Relaxed structures from a DFT study of an N vacancy near the interface of Si3N4 on the polar faces of Al0.25Ga0.75N

They can include metastable forms and reference structures, such as a clean host or a free molecule. Learned potentials proposed many of the starting structures, and made any amorphous part.

A periodic cell (Al40Ga110H42N291Si100, net moment 1 μB), relaxed in HSE06:
583
Lattice="11.0371 11.4701 0 -11.9201 11.4701 0 -0.3003 -0.2072 23.7841" pbc="T T T"
H -4.192 10.318 0.021
H 7.309 10.317 0.012
N 0.04 6.632 0.532
N -1.721 12.675 0.473
N 9.757 12.671 0.471
N -0.402 18.104 0.528
N -2.303 4.409 0.676
N -2.746 15.884 0.672
N 0.752 3.522 0.835
N 2.124 8.901 0.845
N -0.916 9.683 0.827
N -7.174 11.077 0.771
N 4.311 11.074 0.76
N -4.927 13.452 0.802
N 6.552 13.45 0.801
N -8.087 14.186 0.83
N 3.392 14.185 0.828
N 0.311 14.997 0.831
N -5.828 16.499 0.761
N 5.649 16.498 0.765
N -1.356 21.153 0.83
N -3.174 7.374 0.919
N -6.236 8.043 0.919
N 5.246 8.042 0.914
N -3.612 18.845 0.915
N 1.681 20.372 0.85
N 3.101 5.806 0.964
N -4.009 10.422 1.007
N 7.475 10.42 1.001
N -10.284 11.886 0.96
N 1.196 11.888 0.956
N 2.658 17.278 0.962
Ga -3.176 13.973 1.243
Ga 8.304 13.967 1.243
Ga -1.338 7.859 1.333
Al -2.228 10.972 1.318
Al 9.254 10.97 1.322
Ga -1.778 19.329 1.335
Al 0.405 1.678 1.358
Ga -0.526 4.872 1.393
Ga -3.644 5.574 1.442
Ga 1.788 7.052 1.374
Al 0.838 10.191 1.422
Ga -5.382 11.746 1.425
Ga 6.1 11.743 1.419
Ga -8.558 12.365 1.438
Ga 2.925 12.362 1.429
Al -0.034 13.153 1.354
Ga -6.232 14.664 1.397
Ga 5.247 14.661 1.396
Ga -0.967 16.346 1.391
Ga -4.084 17.047 1.441
Ga 1.345 18.522 1.376
Al 0.397 21.661 1.43
Ga 2.579 4.094 1.458
Al 4.765 6.269 1.454
Ga -4.491 8.632 1.546
Ga 6.99 8.633 1.544
Ga -7.58 9.331 1.5
Ga 3.902 9.33 1.492
Ga 2.138 15.566 1.457
Al 4.321 17.739 1.456
N -2.253 10.939 3.235
N 9.227 10.936 3.239
N 0.356 1.754 3.276
N -0.516 4.846 3.307
N -1.378 7.841 3.293
N 0.86 10.077 3.329
N -0.084 13.23 3.271
N -3.128 13.989 3.253
N 8.352 13.983 3.254
N -0.957 16.32 3.306
N -1.819 19.312 3.296
N 0.418 21.545 3.337
N 2.573 4.053 3.405
N -3.653 5.547 3.366
N 4.826 6.329 3.374
N 1.731 7.112 3.37
N -7.585 9.322 3.426
N 3.897 9.321 3.417
N -5.395 11.676 3.372
N 6.087 11.673 3.369
N -8.429 12.425 3.386
N 3.053 12.425 3.377
N -6.26 14.793 3.356
N 5.219 14.791 3.355
N 2.132 15.526 3.405
N -4.094 17.019 3.366
N 4.382 17.799 3.377
N 1.289 18.584 3.374
N -4.532 8.614 3.454
N 6.949 8.614 3.452
Al 3.04 5.828 3.918
Ga -0.934 9.648 3.93
Ga -10.236 11.914 3.925
Ga 1.245 11.919 3.912
Ga -1.823 12.715 3.94
Ga 9.655 12.709 3.948
Ga -4.923 13.485 3.927
Ga 6.556 13.482 3.926
Al 2.596 17.301 3.925
Ga -1.375 21.116 3.94
Ga 0.801 3.519 3.966
Ga -2.277 4.285 3.95
Ga -0.035 6.607 3.991
Ga -3.149 7.341 3.978
Al -6.265 8.079 4.017
Al 5.216 8.079 4.014
Al 2.138 8.854 3.994
Ga -4.027 10.436 3.971
Ga 7.455 10.434 3.975
Ga -7.136 11.144 4.039
Ga 4.345 11.143 4.032
Ga -8.018 14.225 3.99
Ga 3.461 14.225 3.986
Ga 0.359 14.994 3.967
Ga -2.716 15.76 3.954
Al -5.831 16.526 3.975
Al 5.646 16.525 3.974
Ga -0.477 18.079 3.998
Ga -3.589 18.812 3.982
Al 1.693 20.323 4.008
N 2.996 5.84 5.846
N -1.384 1.219 5.903
N 0.771 3.539 5.921
N -2.229 4.296 5.901
N -0.035 6.555 5.941
N -3.146 7.358 5.914
N -6.289 8.129 5.896
N 5.191 8.127 5.893
N -9.321 8.85 5.913
N 2.161 8.85 5.895
N -0.946 9.65 5.881
N -4.058 10.454 5.922
N 7.424 10.453 5.929
N -10.231 11.923 5.902
N 1.25 11.932 5.887
N -1.825 12.698 5.893
N -4.934 13.428 5.9
N 6.545 13.426 5.899
N -8.028 14.217 5.932
N 3.451 14.219 5.927
N 0.328 15.018 5.923
N -2.667 15.772 5.906
N -5.813 16.51 5.86
N 5.663 16.512 5.859
N 2.551 17.316 5.855
N -0.477 18.03 5.947
N -3.585 18.83 5.918
N -1.388 21.116 5.891
N -7.113 11.128 5.989
N 4.367 11.128 5.982
Ga -2.718 2.493 6.515
Ga 2.566 4.048 6.522
Al -0.499 4.798 6.524
Ga -3.607 5.555 6.497
Ga -6.708 6.319 6.515
Ga 4.77 6.316 6.512
Al 1.719 7.091 6.488
Ga -1.368 7.872 6.532
Ga -4.505 8.643 6.505
Ga 6.975 8.641 6.512
Al -7.588 9.363 6.528
Al 3.891 9.363 6.519
Ga 0.829 10.146 6.544
Ga -2.27 10.917 6.543
Al -5.374 11.683 6.532
Al 6.105 11.681 6.532
Ga -3.16 13.97 6.512
Ga -6.254 14.727 6.533
Ga 5.225 14.727 6.531
Ga 2.125 15.52 6.52
Al -0.938 16.279 6.537
Ga -4.048 17.029 6.504
Al 1.271 18.562 6.509
Ga -1.809 19.341 6.549
Ga 0.382 1.733 6.564
Ga -10.658 10.14 6.571
Ga 9.213 10.907 6.564
Ga -8.472 12.431 6.568
Ga 3.009 12.433 6.56
Ga -0.059 13.209 6.555
N -0.491 4.785 8.419
N -3.654 5.55 8.433
N 1.721 7.091 8.378
N -4.535 8.625 8.449
N -7.561 9.327 8.418
N 3.914 9.327 8.407
N -5.386 11.686 8.437
N 6.09 11.684 8.435
N -0.929 16.274 8.438
N -4.097 17.023 8.439
N 1.267 18.562 8.404
N 0.412 1.694 8.535
N -2.723 2.494 8.457
N 2.605 4.002 8.482
N -6.655 6.314 8.473
N 4.82 6.308 8.47
N -1.376 7.908 8.474
N 6.94 8.623 8.455
N 0.84 10.19 8.516
N -2.271 10.916 8.495
N 9.216 10.896 8.522
N -8.506 12.463 8.531
N 2.977 12.469 8.522
N -0.029 13.172 8.526
N -3.166 13.972 8.454
N -6.294 14.75 8.492
N 5.187 14.753 8.489
N 2.168 15.474 8.479
N -1.822 19.377 8.488
N -10.654 10.177 8.553
Ga -2.283 4.304 9.029
Ga -0.043 6.598 9.024
Ga -3.168 7.356 9.015
Al -6.258 8.087 9.029
Al 5.212 8.084 9.02
Ga -2.723 15.781 9.028
Al -5.818 16.5 9.05
Ga -3.604 18.831 9.04
Ga -1.395 1.224 9.118
Ga 0.838 3.509 9.132
Al -5.375 5.031 9.05
Ga 3.015 5.81 9.088
Ga -9.328 8.854 9.121
Ga 2.146 8.855 9.104
Ga -4.054 10.408 9.084
Ga 7.421 10.407 9.089
Ga -7.17 11.132 9.066
Ga 4.304 11.13 9.06
Ga -1.836 12.708 9.109
Ga -4.941 13.468 9.092
Ga 6.535 13.467 9.09
Al -8.029 14.222 9.103
Al 3.453 14.225 9.099
Ga 0.4 14.988 9.13
Ga 2.577 17.281 9.086
Ga -0.502 18.091 9.091
Ga -0.924 9.692 9.187
Al -10.212 11.914 9.178
Al 1.271 11.923 9.163
Ga -1.378 21.125 9.262
N -5.352 5 10.945
N -0.024 6.635 10.948
N -3.138 7.376 10.923
N -6.265 8.084 10.917
N 5.181 8.077 10.902
N -5.799 16.464 10.946
N -3.59 18.855 10.94
N -2.287 4.308 10.953
N 2.955 5.835 11.036
N -4.05 10.411 11.048
N 7.417 10.414 11.049
N -7.212 11.047 11.007
N 4.253 11.041 11.002
N -8.025 14.229 11.003
N 3.459 14.23 10.998
N -2.723 15.784 10.951
N 2.528 17.305 11.028
N -0.49 18.143 11.028
N -1.417 1.285 11.06
N 0.813 3.489 11.129
N -9.294 8.806 11.088
N 2.16 8.803 11.072
N -10.241 11.91 11.102
N 1.237 11.92 11.086
N -1.857 12.771 11.054
N 6.591 13.45 11.059
N -4.882 13.451 11.065
N 0.38 14.967 11.126
N -0.93 9.753 11.207
N -1.383 21.188 11.324
Ga -0.515 4.859 11.526
Ga 6.95 8.597 11.54
Ga -0.949 16.34 11.521
Al -2.698 2.574 11.576
Ga -3.62 5.616 11.583
Ga -6.697 6.272 11.558
Ga 4.774 6.266 11.552
Ga -1.384 7.896 11.601
Ga -4.493 8.594 11.563
Al -7.544 9.266 11.603
Al 3.907 9.258 11.593
Ga -5.454 11.638 11.594
Ga 6.01 11.638 11.587
Al -0.091 13.181 11.643
Al -3.136 14.058 11.582
Ga -6.258 14.694 11.625
Ga 5.223 14.698 11.624
Ga -4.061 17.092 11.557
Al 0.345 1.701 11.652
Al 1.661 7.067 11.674
Ga -2.351 11.031 11.75
Ga -8.45 12.431 11.706
Ga 3.026 12.434 11.701
Al 1.243 18.538 11.674
Ga 2.596 4.052 11.78
Ga 9.114 11.022 11.779
Ga 2.165 15.525 11.777
Ga -10.537 10.103 11.884
Ga 0.93 10.116 11.862
Ga -1.899 19.377 11.943
H 0.228 1.511 13.232
H -0.209 12.983 13.223
H -8.212 12.582 13.289
H 3.25 12.594 13.285
N -2.544 2.944 13.382
N 6.855 8.317 13.426
N -5.819 11.497 13.429
N 5.639 11.514 13.42
N -2.988 14.453 13.388
N -0.685 5.191 13.455
N -3.401 5.767 13.499
N -6.466 6.111 13.457
N 4.996 6.088 13.451
N 1.38 7.149 13.547
N -1.489 7.808 13.493
N -4.489 8.278 13.452
N -1.096 16.668 13.451
N -3.786 17.308 13.467
N -7.385 8.71 13.561
N 4.009 8.678 13.553
N 1.11 18.552 13.563
N 2.938 4.266 13.658
N -6.355 14.605 13.73
N 5.13 14.616 13.728
N 2.519 15.739 13.653
N -9.906 9.79 13.824
N 1.544 9.831 13.814
N -2.898 11.497 13.803
N 8.565 11.479 13.812
H -0.02 4.527 13.877
Si -2.329 4.561 13.931
H -7.163 9.643 13.941
H 4.229 9.609 13.94
H -5.384 14.859 13.942
H 6.102 14.863 13.939
H -0.45 15.986 13.886
Si -2.752 16.078 13.929
Si -3.58 18.996 13.859
Si -3.081 7.408 14.008
Si -5.975 7.617 14.044
Si 5.426 7.606 14.042
Si -0.222 6.832 14.114
Si -0.522 18.292 14.071
Si -7.383 16.109 14.213
Si 4.113 16.127 14.212
H 0.447 2.649 14.303
Si 2.355 8.347 14.315
H 0.018 14.119 14.303
Si 2.003 19.81 14.32
H -2.156 11.009 14.355
H 9.3 10.989 14.368
Si -4.515 11.207 14.492
Si 6.937 11.208 14.479
Si -6.31 12.825 14.456
Si 5.157 12.837 14.454
Si -3.081 13.221 14.564
Si 8.391 13.202 14.57
N 0.553 3.381 15.016
N 0.12 14.866 14.999
Si 2.17 3.9 15.127
Si -10.56 10.594 15.111
Si 0.887 10.613 15.11
Si 1.743 15.377 15.118
N -4.657 12.874 15.151
N 6.811 12.87 15.151
N -10.377 12.269 15.367
N 1.08 12.284 15.383
N -0.814 10.665 15.536
N -1.229 22.116 15.516
N -2.277 4.31 15.598
N -2.705 15.818 15.591
N -3.396 19.424 15.588
N 5.693 7.655 15.748
N -3.009 7.859 15.714
N -8.548 14.215 15.709
N 2.932 14.216 15.707
N -1.378 1.833 15.761
N -5.778 7.661 15.756
N -4.88 10.191 15.79
N 6.573 10.192 15.771
N -7.253 11.947 15.773
N 4.212 11.95 15.769
N -1.82 13.326 15.763
N -0.803 18.276 15.825
N -0.39 6.786 15.867
N -7.224 16.308 15.943
N 4.262 16.31 15.945
Si -0.864 3.454 16.028
N -8.649 8.052 16.017
N 2.806 8.051 16.005
Si -1.299 14.944 16.013
Si -0.086 0.809 16.114
Si -0.543 12.29 16.139
Si -8.888 12.653 16.144
Si 2.579 12.657 16.145
H -2.442 5.099 16.206
Si 7.051 8.607 16.237
H -2.844 16.607 16.207
N 1.511 16.729 16.244
N 1.941 5.252 16.252
Si -4.435 8.6 16.291
Si 4.377 7.937 16.746
N 1.278 10.027 16.745
Si -2.101 19.078 16.684
Si -1.671 7.584 16.75
Si -7.087 7.937 16.757
N -10.179 10.029 16.752
Si -6.199 10.876 16.78
Si 5.263 10.873 16.769
Si -7.387 14.821 16.843
Si 4.092 14.821 16.841
H -5.505 13.536 16.925
H 5.97 13.532 16.919
Si 0.487 5.75 17.006
Si 0.058 17.23 16.99
Si 3.435 5.399 17.051
Si 3.003 16.874 17.052
Si -0.794 21.678 17.143
Si -0.371 10.209 17.152
Si -8.954 9.168 17.448
Si 2.505 9.164 17.44
N -7.222 9.585 17.386
N 4.24 9.582 17.375
N -0.415 4.215 17.467
N -0.848 15.697 17.456
N -6.231 13.838 17.579
N 5.248 13.837 17.577
H -4.666 6.057 17.698
H -5.114 17.525 17.665
N -0.139 0.322 17.843
N -1.179 8.92 17.79
N -9.329 12.834 17.786
N 2.146 12.838 17.789
N -1.616 20.39 17.761
N -2.076 6.435 17.945
N 4.051 6.707 17.945
N -0.589 11.795 17.861
N -2.525 17.925 17.881
N -4.393 8.778 18.007
N 7.104 8.771 17.965
N -5.071 11.603 18.035
N 6.403 11.597 18.019
N 3.622 18.177 17.954
N 3.496 4.014 18.06
N 3.054 15.486 18.058
H -9.886 12.098 18.191
H 1.586 12.104 18.193
N 0.603 6.748 18.438
N 0.165 18.231 18.418
H -3.179 13.624 18.537
H 8.305 13.618 18.52
Si -3.986 17.476 18.611
Si -3.546 5.999 18.652
Si -4.109 10.37 18.734
Si 7.376 10.365 18.703
Si -9.242 14.207 18.796
Si 2.229 14.213 18.796
Si -1.417 3.896 18.906
Si -1.855 15.369 18.894
N -1.826 2.214 18.972
Si -6.014 12.762 19.011
Si 5.469 12.756 19.002
N -2.267 13.69 18.977
N -3.122 4.435 19.201
Si -0.909 6.518 19.23
N -9.362 8.849 19.181
N 2.107 8.85 19.178
N -3.56 15.918 19.176
Si -1.359 17.997 19.183
Si -1.108 0.69 19.262
N 8.982 10.678 19.331
Si -1.556 12.164 19.279
N -2.5 10.68 19.356
Si 6.506 8.131 19.535
Si -1.37 9.303 19.489
Si -1.811 20.771 19.462
Si -4.975 8.132 19.569
Si 4.274 6.286 19.664
Si 3.832 17.756 19.673
N 1.308 3.037 19.826
Si 1.603 7.27 19.783
N -6.934 11.414 19.812
N 4.54 11.418 19.8
N 0.851 14.51 19.82
Si 1.157 18.743 19.78
N -0.544 4.982 19.933
N -0.992 16.47 19.911
N -8.095 13.769 19.975
N 3.364 13.778 19.985
N -6.496 16.385 20.023
N 4.981 16.383 20.03
N 2.565 5.868 20.124
N -3.98 6.867 20.102
N -6.582 7.933 20.121
N 4.901 7.935 20.099
N 6.644 9.757 20.141
N 2.116 17.339 20.118
N -4.418 18.337 20.066
N -2.026 19.246 20.138
N -1.581 7.78 20.171
N -4.837 9.76 20.172
N -5.513 13.971 20.218
N 5.953 13.961 20.22
Si -4.375 4.06 20.295
Si -4.813 15.548 20.28
N -0.024 9.895 20.437
Si -9.757 10.068 20.417
Si 1.721 10.069 20.417
N -9.777 11.795 20.357
N 1.698 11.796 20.355
N -0.467 21.365 20.414
Si 1.129 4.663 20.468
Si 0.677 16.14 20.458
Si 4.788 9.747 20.633
Si 3.331 12.211 20.648
Si -7.018 14.844 20.61
Si 4.452 14.844 20.612
Si -6.692 9.747 20.652
Si -8.144 12.207 20.654
Si 1.131 1.604 20.904
Si 0.688 13.078 20.902
H -0.828 22.175 20.931
N -0.486 0.938 20.989
H -0.38 10.707 20.953
N -0.929 12.411 20.998
Si -2.786 7.378 21.32
H 0.151 8.224 21.348
Si -3.227 18.844 21.295
H -0.3 19.699 21.337
N 0.697 7.364 21.398
N 0.25 18.842 21.392
N -8.336 9.895 21.515
N 3.147 9.894 21.505
Si 7.266 10.091 21.745
Si -4.215 10.095 21.77
N -4.131 4.325 22.034
N -3.544 11.749 22.021
N 7.938 11.744 22.007
N -4.571 15.808 22.023
N 0.775 4.83 22.182
N -1.934 6.03 22.212
N -3.278 8.744 22.177
N 8.201 8.741 22.152
N 5.539 10.153 22.233
N 0.324 16.304 22.171
N -2.376 17.506 22.2
N -5.946 10.153 22.255
H -4.349 12.297 22.34
H 7.131 12.291 22.323
N -7.85 12.414 22.332
N 3.628 12.413 22.326
N -7.409 15.116 22.265
N 4.069 15.116 22.269
Si -1.664 1.254 22.371
N 1.669 2.298 22.394
N -1.369 3.034 22.38
H -6.013 6.141 22.395
H 5.46 6.143 22.392
Si -2.107 12.729 22.377
N 1.227 13.774 22.39
N -1.812 14.509 22.379
Si -0.167 6.239 22.492
Si -0.613 17.716 22.485
Si -2.52 4.405 22.687
Si -2.963 15.882 22.682
Si -7.426 10.831 22.805
Si 4.059 10.829 22.793
Si -6.156 16.224 22.79
Si 5.322 16.221 22.794
Si 0.369 3.349 22.895
Si -8.497 13.885 22.894
Si 2.981 13.884 22.891
Si -0.073 14.825 22.891
H 1.89 8.682 23.609
H -1.265 9.458 23.589
H 1.448 20.155 23.614
H -1.699 20.93 23.592
H -3.528 7.33 23.695
H -6.507 7.888 23.684
H 4.977 7.884 23.679
H -3.963 18.798 23.689
